Relaxed structures from a DFT study of CHOH adsorbed on Al-terminated γ-TiAl(110)

They can include metastable forms and reference structures, such as a clean host or a free molecule. Learned potentials proposed many of the starting structures, and made any amorphous part.

A slab (Al48CH2OTi36), relaxed in rev-vdW-DF2 with the first 48 atoms held:
88
Lattice="12.1905 0 0 -4.0635 11.2331 0 0 0 25" pbc="T T F"
Al 0 1.404 6
Al 4.064 1.404 6
Al 8.127 1.404 6
Al 0 4.212 6
Al 4.064 4.212 6
Al 8.127 4.212 6
Al 0 7.021 6
Al 4.064 7.021 6
Al 8.127 7.021 6
Al 0 9.829 6
Al 4.064 9.829 6
Al 8.127 9.829 6
Ti 2.032 0 7.404
Ti 6.095 0 7.404
Ti 10.159 0 7.404
Ti 2.032 2.808 7.404
Ti 6.095 2.808 7.404
Ti 10.159 2.808 7.404
Ti -2.032 5.617 7.404
Ti 2.032 5.617 7.404
Ti 6.095 5.617 7.404
Ti -2.032 8.425 7.404
Ti 2.032 8.425 7.404
Ti 6.095 8.425 7.404
Al 0 1.404 8.808
Al 4.064 1.404 8.808
Al 8.127 1.404 8.808
Al 0 4.212 8.808
Al 4.064 4.212 8.808
Al 8.127 4.212 8.808
Al 0 7.021 8.808
Al 4.064 7.021 8.808
Al 8.127 7.021 8.808
Al 0 9.829 8.808
Al 4.064 9.829 8.808
Al 8.127 9.829 8.808
Ti 2.032 0 10.212
Ti 6.095 0 10.212
Ti 10.159 0 10.212
Ti 2.032 2.808 10.212
Ti 6.095 2.808 10.212
Ti 10.159 2.808 10.212
Ti -2.032 5.617 10.212
Ti 2.032 5.617 10.212
Ti 6.095 5.617 10.212
Ti -2.032 8.425 10.212
Ti 2.032 8.425 10.212
Ti 6.095 8.425 10.212
Al -0.006 1.421 11.633
Al 4.063 1.414 11.642
Al 8.144 1.385 11.621
Al -0.005 4.213 11.647
Al 8.141 4.212 11.618
Al -0.005 7.014 11.63
Al 4.067 7.017 11.639
Al 8.122 7.011 11.626
Al -0.003 9.844 11.628
Al 4.065 9.816 11.639
Al 8.126 9.822 11.622
Al 4.067 4.205 11.666
Ti 1.991 0.02 13.023
Ti 6.202 2.78 13.045
Ti -2.02 8.425 13.01
Ti 1.98 8.433 13.042
Ti 6.127 11.215 13.024
Ti 6.099 0.016 13.065
Ti 2.023 2.821 13.095
Ti 10.108 2.809 13.068
Ti 2.023 5.629 13.072
Ti 6.107 5.553 13.106
Ti 10.131 5.611 13.061
Ti 6.118 8.397 13.052
Al 3.986 1.379 14.342
Al 4.013 7.068 14.344
Al 8.175 7.054 14.336
Al 4.081 9.818 14.348
Al 8.197 1.344 14.364
Al -0.021 1.414 14.357
Al -0.032 4.218 14.369
Al -0.027 7.022 14.357
Al -0.02 9.843 14.353
Al 8.138 9.823 14.355
Al 8.265 4.226 14.547
Al 3.946 4.277 14.495
C 6.052 4.145 14.753
H 5.922 3.012 14.944
O 6.899 4.362 16.035
H 6.769 5.309 16.262

A slab (Al48CH2OTi36), relaxed in rev-vdW-DF2 with the first 48 atoms held:
88
Lattice="12.1905 0 0 -4.0635 11.2331 0 0 0 25" pbc="T T F"
Al 0 1.404 6
Al 4.064 1.404 6
Al 8.127 1.404 6
Al 0 4.212 6
Al 4.064 4.212 6
Al 8.127 4.212 6
Al 0 7.021 6
Al 4.064 7.021 6
Al 8.127 7.021 6
Al 0 9.829 6
Al 4.064 9.829 6
Al 8.127 9.829 6
Ti 2.032 0 7.404
Ti 6.095 0 7.404
Ti 10.159 0 7.404
Ti 2.032 2.808 7.404
Ti 6.095 2.808 7.404
Ti 10.159 2.808 7.404
Ti -2.032 5.617 7.404
Ti 2.032 5.617 7.404
Ti 6.095 5.617 7.404
Ti -2.032 8.425 7.404
Ti 2.032 8.425 7.404
Ti 6.095 8.425 7.404
Al 0 1.404 8.808
Al 4.064 1.404 8.808
Al 8.127 1.404 8.808
Al 0 4.212 8.808
Al 4.064 4.212 8.808
Al 8.127 4.212 8.808
Al 0 7.021 8.808
Al 4.064 7.021 8.808
Al 8.127 7.021 8.808
Al 0 9.829 8.808
Al 4.064 9.829 8.808
Al 8.127 9.829 8.808
Ti 2.032 0 10.212
Ti 6.095 0 10.212
Ti 10.159 0 10.212
Ti 2.032 2.808 10.212
Ti 6.095 2.808 10.212
Ti 10.159 2.808 10.212
Ti -2.032 5.617 10.212
Ti 2.032 5.617 10.212
Ti 6.095 5.617 10.212
Ti -2.032 8.425 10.212
Ti 2.032 8.425 10.212
Ti 6.095 8.425 10.212
Al 0.009 1.418 11.639
Al 4.059 1.41 11.639
Al 8.124 1.396 11.621
Al -0.005 4.218 11.641
Al 4.069 4.218 11.643
Al 8.127 4.213 11.626
Al -0.006 7.018 11.64
Al 4.065 7.012 11.642
Al 8.13 7.021 11.625
Al -0.002 9.829 11.639
Al 4.06 9.81 11.631
Al 8.132 9.846 11.629
Ti 10.139 0.001 13.026
Ti 6.124 2.792 13.036
Ti 10.125 2.796 13.038
Ti -2.06 8.439 13.034
Ti 6.128 8.422 13.029
Ti 2.051 11.214 13.035
Ti 2.034 0.041 13.061
Ti 2.024 5.613 13.147
Ti 6.119 5.619 13.057
Ti 10.141 5.622 13.053
Ti 2.025 8.378 13.065
Ti 2.038 2.882 13.151
Al -0.056 1.391 14.347
Al 4.124 1.38 14.35
Al 8.124 1.387 14.358
Al -0.16 4.177 14.406
Al 4.225 4.176 14.407
Al 8.127 4.205 14.362
Al 4.149 7.043 14.355
Al 8.132 7.026 14.359
Al -0.091 7.051 14.359
Al -0.004 9.829 14.361
Al 4.071 9.808 14.356
Al 8.123 9.851 14.358
C 2.033 4.223 14.87
H 2.038 5.38 15.022
H 2.022 2.915 16.301
O 2.021 3.894 16.265

A slab (Al48CH2OTi36), relaxed in rev-vdW-DF2 with the first 48 atoms held:
88
Lattice="12.1905 0 0 -4.0635 11.2331 0 0 0 25" pbc="T T F"
Al 0 1.404 6
Al 4.064 1.404 6
Al 8.127 1.404 6
Al 0 4.212 6
Al 4.064 4.212 6
Al 8.127 4.212 6
Al 0 7.021 6
Al 4.064 7.021 6
Al 8.127 7.021 6
Al 0 9.829 6
Al 4.064 9.829 6
Al 8.127 9.829 6
Ti 2.032 0 7.404
Ti 6.095 0 7.404
Ti 10.159 0 7.404
Ti 2.032 2.808 7.404
Ti 6.095 2.808 7.404
Ti 10.159 2.808 7.404
Ti -2.032 5.617 7.404
Ti 2.032 5.617 7.404
Ti 6.095 5.617 7.404
Ti -2.032 8.425 7.404
Ti 2.032 8.425 7.404
Ti 6.095 8.425 7.404
Al 0 1.404 8.808
Al 4.064 1.404 8.808
Al 8.127 1.404 8.808
Al 0 4.212 8.808
Al 4.064 4.212 8.808
Al 8.127 4.212 8.808
Al 0 7.021 8.808
Al 4.064 7.021 8.808
Al 8.127 7.021 8.808
Al 0 9.829 8.808
Al 4.064 9.829 8.808
Al 8.127 9.829 8.808
Ti 2.032 0 10.212
Ti 6.095 0 10.212
Ti 10.159 0 10.212
Ti 2.032 2.808 10.212
Ti 6.095 2.808 10.212
Ti 10.159 2.808 10.212
Ti -2.032 5.617 10.212
Ti 2.032 5.617 10.212
Ti 6.095 5.617 10.212
Ti -2.032 8.425 10.212
Ti 2.032 8.425 10.212
Ti 6.095 8.425 10.212
Al 4.076 1.403 11.619
Al 8.123 1.407 11.648
Al 0.005 4.208 11.639
Al 4.058 4.203 11.625
Al 8.121 4.208 11.633
Al 0.002 7.009 11.638
Al 4.063 7.015 11.622
Al 8.122 7.034 11.631
Al 0.017 9.81 11.62
Al 4.059 9.849 11.634
Al 8.123 9.836 11.642
Al 0.004 1.399 11.668
Ti 2.054 5.59 13.042
Ti 6.097 5.615 13.018
Ti 10.114 5.626 13.045
Ti 2.065 8.413 13.021
Ti 6.052 8.445 13.027
Ti -1.938 11.196 13.032
Ti 6.044 0.008 13.07
Ti 10.155 0.018 13.098
Ti 2.054 2.737 13.115
Ti 6.064 2.81 13.062
Ti 10.153 2.825 13.077
Ti -2.03 8.439 13.067
Al 4.088 4.239 14.347
Al -0.039 4.263 14.345
Al 0.027 7.013 14.347
Al 8.049 9.805 14.344
Al 8.096 1.415 14.37
Al 8.1 4.217 14.358
Al 4.066 7.015 14.357
Al 8.105 7.034 14.355
Al 0.073 9.772 14.359
Al 4.042 9.844 14.355
Al 4.198 1.435 14.545
Al -0.109 1.479 14.502
C 1.994 1.351 14.76
H 1.871 0.208 14.916
O 2.873 1.596 16.034
H 2.763 0.84 16.657

A slab (Al48CH2OTi36), relaxed in rev-vdW-DF2 with the first 48 atoms held:
88
Lattice="12.1905 0 0 -4.0635 11.2331 0 0 0 25" pbc="T T F"
Al 0 1.404 6
Al 4.064 1.404 6
Al 8.127 1.404 6
Al 0 4.212 6
Al 4.064 4.212 6
Al 8.127 4.212 6
Al 0 7.021 6
Al 4.064 7.021 6
Al 8.127 7.021 6
Al 0 9.829 6
Al 4.064 9.829 6
Al 8.127 9.829 6
Ti 2.032 0 7.404
Ti 6.095 0 7.404
Ti 10.159 0 7.404
Ti 2.032 2.808 7.404
Ti 6.095 2.808 7.404
Ti 10.159 2.808 7.404
Ti -2.032 5.617 7.404
Ti 2.032 5.617 7.404
Ti 6.095 5.617 7.404
Ti -2.032 8.425 7.404
Ti 2.032 8.425 7.404
Ti 6.095 8.425 7.404
Al 0 1.404 8.808
Al 4.064 1.404 8.808
Al 8.127 1.404 8.808
Al 0 4.212 8.808
Al 4.064 4.212 8.808
Al 8.127 4.212 8.808
Al 0 7.021 8.808
Al 4.064 7.021 8.808
Al 8.127 7.021 8.808
Al 0 9.829 8.808
Al 4.064 9.829 8.808
Al 8.127 9.829 8.808
Ti 2.032 0 10.212
Ti 6.095 0 10.212
Ti 10.159 0 10.212
Ti 2.032 2.808 10.212
Ti 6.095 2.808 10.212
Ti 10.159 2.808 10.212
Ti -2.032 5.617 10.212
Ti 2.032 5.617 10.212
Ti 6.095 5.617 10.212
Ti -2.032 8.425 10.212
Ti 2.032 8.425 10.212
Ti 6.095 8.425 10.212
Al 0.004 1.394 11.638
Al 4.061 1.401 11.639
Al 8.127 1.403 11.63
Al 0.002 4.223 11.638
Al 4.061 4.214 11.641
Al 8.128 4.201 11.625
Al 0.004 7.037 11.65
Al 4.072 7.008 11.631
Al 8.113 7.016 11.615
Al -0.003 9.824 11.636
Al 4.078 9.829 11.626
Al 8.114 9.842 11.629
Ti 2.015 2.804 13.04
Ti 10.175 2.79 13.029
Ti 6.129 5.608 13.042
Ti 10.139 5.618 13.019
Ti -2.105 8.426 12.957
Ti 6.098 0.007 13.056
Ti 6.101 2.802 13.052
Ti 2.008 5.628 13.065
Ti 2.074 8.446 13.057
Ti 6.097 8.418 13.075
Ti -1.993 11.218 13.081
Ti 6.075 11.232 13.068
Al 4.096 6.98 14.346
Al 0.004 1.389 14.355
Al 4.04 1.423 14.367
Al 8.154 1.429 14.351
Al -0.013 4.204 14.369
Al 4.06 4.212 14.356
Al 8.143 4.202 14.358
Al -0.088 6.966 14.439
Al 8.155 7.02 14.359
Al 4.106 9.827 14.411
Al 8.148 9.829 14.362
Al -0.037 9.815 14.537
C 2.046 9.753 14.667
O -0.251 8.332 15.765
H 2.075 9.873 15.768
H 0.438 8.289 16.458

A slab (Al48CH2OTi36), relaxed in rev-vdW-DF2 with the first 48 atoms held:
88
Lattice="12.1905 0 0 -4.0635 11.2331 0 0 0 25" pbc="T T F"
Al 0 1.404 6
Al 4.064 1.404 6
Al 8.127 1.404 6
Al 0 4.212 6
Al 4.064 4.212 6
Al 8.127 4.212 6
Al 0 7.021 6
Al 4.064 7.021 6
Al 8.127 7.021 6
Al 0 9.829 6
Al 4.064 9.829 6
Al 8.127 9.829 6
Ti 2.032 0 7.404
Ti 6.095 0 7.404
Ti 10.159 0 7.404
Ti 2.032 2.808 7.404
Ti 6.095 2.808 7.404
Ti 10.159 2.808 7.404
Ti -2.032 5.617 7.404
Ti 2.032 5.617 7.404
Ti 6.095 5.617 7.404
Ti -2.032 8.425 7.404
Ti 2.032 8.425 7.404
Ti 6.095 8.425 7.404
Al 0 1.404 8.808
Al 4.064 1.404 8.808
Al 8.127 1.404 8.808
Al 0 4.212 8.808
Al 4.064 4.212 8.808
Al 8.127 4.212 8.808
Al 0 7.021 8.808
Al 4.064 7.021 8.808
Al 8.127 7.021 8.808
Al 0 9.829 8.808
Al 4.064 9.829 8.808
Al 8.127 9.829 8.808
Ti 2.032 0 10.212
Ti 6.095 0 10.212
Ti 10.159 0 10.212
Ti 2.032 2.808 10.212
Ti 6.095 2.808 10.212
Ti 10.159 2.808 10.212
Ti -2.032 5.617 10.212
Ti 2.032 5.617 10.212
Ti 6.095 5.617 10.212
Ti -2.032 8.425 10.212
Ti 2.032 8.425 10.212
Ti 6.095 8.425 10.212
Al 0 1.397 11.636
Al 4.064 1.399 11.64
Al 8.128 1.402 11.631
Al 0 4.225 11.638
Al 4.064 4.21 11.638
Al 8.129 4.203 11.627
Al 4.077 7.006 11.624
Al 8.116 7.019 11.622
Al -0.008 9.821 11.642
Al 4.079 9.834 11.625
Al 8.115 9.836 11.633
Al -0.003 7.041 11.655
Ti 2.012 2.807 13.034
Ti 10.175 2.791 13.033
Ti 6.121 5.609 13.04
Ti 10.144 5.619 13.028
Ti -2.103 8.422 12.975
Ti 2.083 8.44 13.032
Ti 6.103 0.008 13.071
Ti 6.107 2.801 13.054
Ti 2.027 5.621 13.054
Ti 6.08 8.42 13.079
Ti -2.008 11.23 13.062
Ti 6.075 11.23 13.07
Al 4.096 6.979 14.347
Al 0.004 1.391 14.357
Al 4.032 1.439 14.362
Al 8.153 1.427 14.356
Al -0.01 4.203 14.367
Al 4.061 4.21 14.354
Al 8.139 4.207 14.361
Al 0.012 6.959 14.42
Al 8.143 7.02 14.363
Al 4.09 9.823 14.42
Al 8.142 9.829 14.365
Al -0.02 9.879 14.497
C 2.026 9.704 14.666
O -0.399 8.391 15.626
H 2.032 9.729 15.773
H -1.336 8.354 15.918
